Relaxed surfaces of Cs4Sb2IBrCl10 (P4mm)

Miller indices refer to the conventional cell with roughly a = 7.7 Å, c = 10.3 Å. A slab's termination, or an adsorbate's site, needn't be the most stable one. Unless it was free, the lattice is the bulk crystal's, which may come from another functional.

A (101) slab (2 Br, 20 Cl, 8 Cs, 2 I and 4 Sb atoms), relaxed in r2SCAN with the first 16 atoms held:
36
Lattice="7.7346 0 0 0 12.901 0 0 0 26.101" pbc="T T F"
Cl 2.161 0.812 11.269
Cl 5.574 0.812 11.269
Cs 3.867 10.13 11.285
Cl 3.867 3.778 11.359
Cl 1.876 7.111 11.368
Cl 5.859 7.111 11.368
Cs 0 4.038 11.554
I 0 10.711 11.721
Br 0 1.402 14.411
Cs 0 7.811 14.38
Cs 3.867 1.719 14.649
Cl 1.876 4.723 14.555
Cl 5.859 4.723 14.555
Cl 3.867 8.176 14.653
Cl 2.161 11.122 14.728
Cl 5.574 11.122 14.728
Br 0 6.02 8.246
Cl 1.887 9.407 8.403
Cl 5.848 9.407 8.403
Cs 0 12.408 8.371
Cl 2.145 2.874 8.548
Cl 5.59 2.874 8.548
Cl 3.867 12.795 8.474
Cs 3.867 6.384 8.567
Sb 0 8.242 9.838
Sb 3.867 1.851 9.905
Sb 0 3.611 16.12
Sb 3.867 10.102 16.119
Cs 3.867 5.483 17.375
Cl 2.139 9.059 17.438
Cl 5.595 9.059 17.438
Cl 1.891 2.428 17.505
Cl 5.844 2.428 17.505
Cl 3.867 12.06 17.536
Cs 0 12.374 17.493
I 0 6.034 17.993

A (110) slab (2 Br, 20 Cl, 8 Cs, 2 I and 4 Sb atoms), relaxed in r2SCAN:
36
Lattice="10.3253 0 0 0 10.9384 0 0 0 27.3184" pbc="T T F"
Cl 10.201 5.532 8.21
Cl 5.161 0.044 8.466
Cs 2.26 8.245 8.563
Cs 7.856 2.909 8.652
I 3.124 5.417 10.808
Sb 0.019 5.455 10.897
Cl 5.136 8.512 10.853
Cl 2.761 10.924 10.929
Sb 5.182 10.915 10.902
Cl 7.598 10.932 10.893
Cl 5.168 2.387 10.971
Cl 10.266 2.799 10.971
Cl 0.056 8.113 11.037
Br 7.59 5.471 11.057
Cl 5.184 10.868 13.322
Cl 0.074 5.435 13.527
Cs 2.409 2.677 13.587
Cs 7.969 8.204 13.596
Cs 7.969 2.735 13.723
Cs 2.409 8.146 13.731
Cl 0.074 10.904 13.791
Cl 5.184 5.398 13.997
Br 7.59 0.001 16.261
Cl 0.056 2.644 16.281
Cl 5.168 7.856 16.347
Cl 10.266 8.268 16.348
Sb 5.182 5.445 16.416
Cl 2.761 5.455 16.389
Cl 7.598 5.463 16.425
Sb 0.019 10.924 16.422
Cl 5.136 3.043 16.466
I 3.124 10.886 16.51
Cs 7.856 8.379 18.666
Cs 2.26 2.776 18.756
Cl 5.161 5.513 18.853
Cl 10.201 0.062 19.108

A (101) slab (4 Br, 40 Cl, 16 Cs, 4 I and 8 Sb atoms), relaxed in r2SCAN with the first 20 atoms held:
72
Lattice="12.901 0 0 0 15.4692 0 0 0 28.7607" pbc="T T F"
Br 1.402 0 14.411
Cs 7.811 0 14.38
Br 1.402 7.735 14.411
Cs 7.811 7.735 14.38
Cl 4.723 1.876 14.555
Cs 1.719 3.867 14.649
Cl 4.723 5.859 14.555
Cl 4.723 9.61 14.555
Cs 1.719 11.602 14.649
Cl 4.723 13.593 14.555
Cl 11.122 2.161 14.728
Cl 8.176 3.867 14.653
Cl 11.122 5.574 14.728
Cl 11.122 9.895 14.728
Cl 8.176 11.602 14.653
Cl 11.122 13.308 14.728
Sb 3.605 0 16.061
Sb 10.112 3.867 16.104
Sb 3.605 7.735 16.061
Sb 10.112 11.602 16.104
Br 6.084 0 8.27
Cs 12.465 0 8.388
Cl 9.442 1.886 8.436
Br 6.068 7.735 8.357
Cl 9.442 13.583 8.436
Cl 12.843 3.747 8.502
Cl 9.273 5.87 8.474
Cl 9.273 9.599 8.474
Cl 12.843 11.722 8.502
Cl 2.913 2.057 8.608
Cs 6.366 3.853 8.604
Cl 2.927 5.477 8.576
Cl 2.927 9.992 8.576
Cs 6.366 11.616 8.604
Cl 2.913 13.412 8.608
Sb 8.298 0 9.853
Sb 1.868 3.806 9.913
Sb 8.305 7.735 9.868
Sb 1.868 11.664 9.913
Cl 0.858 2.097 11.303
Cs 10.19 3.887 11.29
Cl 0.841 5.489 11.289
Cl 0.841 9.981 11.289
Cs 10.19 11.582 11.29
Cl 0.858 13.372 11.303
Cl 7.166 1.87 11.402
Cl 3.793 3.803 11.38
Cl 7.14 5.875 11.441
Cs 4.013 7.735 11.443
Cl 7.14 9.594 11.441
Cl 3.793 11.666 11.38
Cl 7.166 13.599 11.402
Cs 4.096 0 11.53
I 10.726 0 11.787
I 10.683 7.735 11.793
Cs 5.614 3.784 17.27
Cs 12.148 7.735 17.284
Cs 5.614 11.685 17.27
Cs 12.36 0 17.423
Cl 2.444 1.917 17.492
Cl 9.062 2.142 17.473
Cl 9.074 5.63 17.466
Cl 9.074 9.839 17.466
Cl 9.062 13.328 17.473
Cl 2.444 13.552 17.492
Cl 12.085 3.883 17.567
Cl 2.384 5.87 17.637
Cl 2.384 9.599 17.637
Cl 12.085 11.586 17.567
I 6.022 0 18.035
I 5.993 7.735 18.183
Cs 3.043 7.735 20.287

A (201) slab (3 Br, 30 Cl, 12 Cs, 3 I and 6 Sb atoms), relaxed in r2SCAN with the first 22 atoms held:
54
Lattice="7.7346 0 0 0 22.0516 0 0 0 28.8105" pbc="T T F"
Cl 3.867 3.064 12.631
Br 0 14.023 12.606
Cs 0 3.368 12.744
Cs 3.867 14.394 12.744
Cl 2.161 0.192 13.377
Cl 5.574 0.192 13.377
Sb 0 16.6 13.571
Cl 2.161 11.059 13.803
Cl 5.574 11.059 13.803
Cs 0 7.783 14.398
Cs 3.867 18.809 14.398
Cl 3.867 8.21 14.558
I 0 19.489 14.653
Cl 1.876 15.935 15.325
Cl 5.859 15.935 15.325
Cl 1.876 4.869 15.433
Cl 5.859 4.869 15.433
Sb 3.867 10.475 15.406
Br 0 1.641 16.227
Cl 3.867 12.734 16.252
Cs 3.867 2.012 16.366
Cs 0 13.037 16.366
Cl 1.891 7.461 8.294
Cl 5.843 7.461 8.294
Br 0 4.353 9.104
Cs 3.867 4.678 9.266
Sb 0 6.948 9.886
Cl 2.128 1.399 10.174
Cl 5.607 1.399 10.174
Cs 3.867 8.999 10.848
I 0 9.801 10.925
Cs 0 20.195 10.947
Cl 3.867 20.556 10.948
Cl 1.843 6.285 11.726
Cl 5.891 6.285 11.726
Sb 3.867 0.798 11.762
Cl 1.881 17.3 11.872
Cl 5.853 17.3 11.872
Cl 2.129 9.852 16.986
Cl 5.605 9.852 16.986
Sb 0 4.226 17.231
Cl 2.146 20.775 17.406
Cl 5.589 20.775 17.406
Cs 3.867 6.392 17.915
Cs 0 17.89 17.996
Cl 3.867 17.866 18.13
I 0 7.071 18.357
Cl 1.881 3.505 18.894
Cl 5.853 3.505 18.894
Sb 3.867 20.151 19.067
Cs 0 0.65 19.738
Cl 3.867 0.395 19.904
Cl 2.075 19.533 20.618
Cl 5.66 19.533 20.618

A (100) slab (2 Br, 20 Cl, 8 Cs, 2 I and 4 Sb atoms), relaxed in r2SCAN with the first 14 atoms held:
36
Lattice="7.7346 0 0 0 10.3253 0 0 0 31.5641" pbc="T T F"
Cs 3.867 2.332 13.764
I 0 3.058 13.764
Br 0 7.546 13.764
Cs 3.867 7.942 13.764
Sb 0 10.298 13.764
Cl 1.876 10.29 15.64
Cl 5.859 10.29 15.64
Cl 2.161 5.19 15.925
Cl 5.574 5.19 15.925
Cs 0 2.332 17.631
Cl 3.867 2.787 17.631
Sb 3.867 5.206 17.631
Cl 3.867 7.618 17.631
Cs 0 7.942 17.631
Cl 2.06 5.189 8.204
Cl 5.674 5.189 8.204
Cl 3.867 2.724 9.914
Sb 3.867 5.188 9.868
Cl 3.867 7.645 9.927
Cs 0 2.628 10.045
Cs 0 7.671 10.157
Cl 2.149 5.169 11.655
Cl 5.586 5.169 11.655
Cl 1.836 10.299 11.827
Cl 5.898 10.299 11.827
Cl 2.151 5.184 19.349
Cl 5.584 5.184 19.349
Cl 1.849 0.007 19.588
Cl 5.886 0.007 19.588
Cs 3.867 7.993 21.346
Cs 3.867 2.267 21.384
Br 0 7.604 21.38
I 0 3.016 21.567
Sb 0 10.308 21.551
Cl 1.884 10.237 23.219
Cl 5.85 10.237 23.219
